Relaxed structures: P-4m2 AlGaAs2(001) [zincblende (100)] on I41/a BaMoO4(001)

2 cells of AlGaAs2(001) on 1 of BaMoO4(001), with [110] along [100]; the film is strained by −1.1% and −1.1% in the plane and +1.1% along its normal. The learned potential PET-MAD placed the film on the substrate, for up to three pairs of terminations. DFT then relaxed up to 6 Å on each side of the interface, with the rest of the substrate held and the rest of the film rigid, and the same atoms of each slab alone.

The interface (8 Al, 16 As, 6 Ba, 8 Ga, 6 Mo and 24 O atoms), relaxed in r2SCAN+rVV10:
68
Lattice="5.5882 0 0 0 5.5882 0 0 0 53.76" pbc="T T F"
O 4.354 2.029 6.925
O 1.219 3.564 6.924
Mo 5.584 2.792 7.916
Ba 2.793 5.587 7.861
O 0.779 1.482 8.854
O 4.805 4.098 8.863
O 3.495 1.492 10.026
O 2.093 4.094 10.026
Ba 5.588 0.001 11.006
Mo 2.795 2.794 11.008
O 1.496 2.102 11.999
O 4.093 3.486 11.999
O 4.093 0.692 13.17
O 1.496 4.896 13.17
Mo 2.794 0 14.163
Ba 0 2.794 14.163
O 2.102 1.299 15.155
O 3.486 4.29 15.155
O 4.896 1.299 16.327
O 0.692 4.29 16.327
Mo 0 0 17.319
Ba 2.794 2.794 17.319
O 1.299 0.692 18.312
O 4.29 4.896 18.312
O 4.29 2.102 19.483
O 1.299 3.486 19.483
Mo 0.001 2.793 20.47
Ba 2.796 5.587 20.487
O 0.671 1.486 21.457
O 4.922 4.101 21.459
O 3.436 1.498 22.698
O 2.165 4.092 22.704
Ba 0.005 0 23.676
Mo 2.802 2.794 23.707
O 1.354 2.106 24.534
O 4.255 3.474 24.532
Ga 0.012 2.792 25.991
As 4.041 1.137 26.602
As 1.573 4.446 26.6
Al 2.808 2.793 28.021
Al 0.015 5.587 28.124
As 1.413 1.428 29.507
As 4.205 4.156 29.506
Ga 0.015 2.792 30.95
Ga 2.809 5.586 30.921
As 4.206 1.395 32.365
As 1.412 4.189 32.365
Al 2.81 2.79 33.798
Al 0.016 5.584 33.798
As 1.414 1.392 35.228
As 4.208 4.186 35.228
Ga 0.018 2.788 36.664
Ga 2.812 5.582 36.664
As 4.206 1.395 38.097
As 1.412 4.189 38.097
Al 2.81 2.79 39.53
Al 0.016 5.584 39.53
As 1.414 1.392 40.96
As 4.208 4.186 40.96
Ga 0.018 2.788 42.396
Ga 2.812 5.582 42.396
As 4.203 1.388 43.82
As 1.417 4.193 43.821
Al 2.808 2.788 45.273
Al 0.016 5.585 45.276
As 1.196 1.608 46.782
As 4.419 3.972 46.781
Ga 2.805 5.581 46.837

The strained slab of P-4m2 AlGaAs2(001) [zincblende (100)] alone (8 Al, 16 As and 8 Ga atoms), relaxed in r2SCAN+rVV10:
32
Lattice="5.5882 0 0 0 5.5882 0 0 0 33.6" pbc="T T F"
Ga 0.021 2.788 6.568
As 4.001 1.18 6.676
As 1.63 4.396 6.675
Al 2.816 2.789 8.198
Al 0.022 5.583 8.198
As 1.415 1.395 9.644
As 4.217 4.181 9.644
Ga 0.023 2.788 11.077
Ga 2.817 5.582 11.07
As 4.214 1.391 12.504
As 1.42 4.185 12.504
Al 2.817 2.786 13.937
Al 0.023 5.58 13.937
As 1.422 1.388 15.367
As 4.216 4.183 15.367
Ga 0.025 2.784 16.803
Ga 2.82 5.578 16.803
As 4.214 1.391 18.236
As 1.42 4.185 18.236
Al 2.817 2.786 19.669
Al 0.023 5.58 19.669
As 1.422 1.388 21.099
As 4.216 4.183 21.099
Ga 0.025 2.784 22.535
Ga 2.82 5.578 22.535
As 4.21 1.384 23.959
As 1.425 4.189 23.959
Al 2.816 2.784 25.412
Al 0.024 5.581 25.414
As 1.204 1.604 26.921
As 4.427 3.968 26.92
Ga 2.812 5.577 26.975
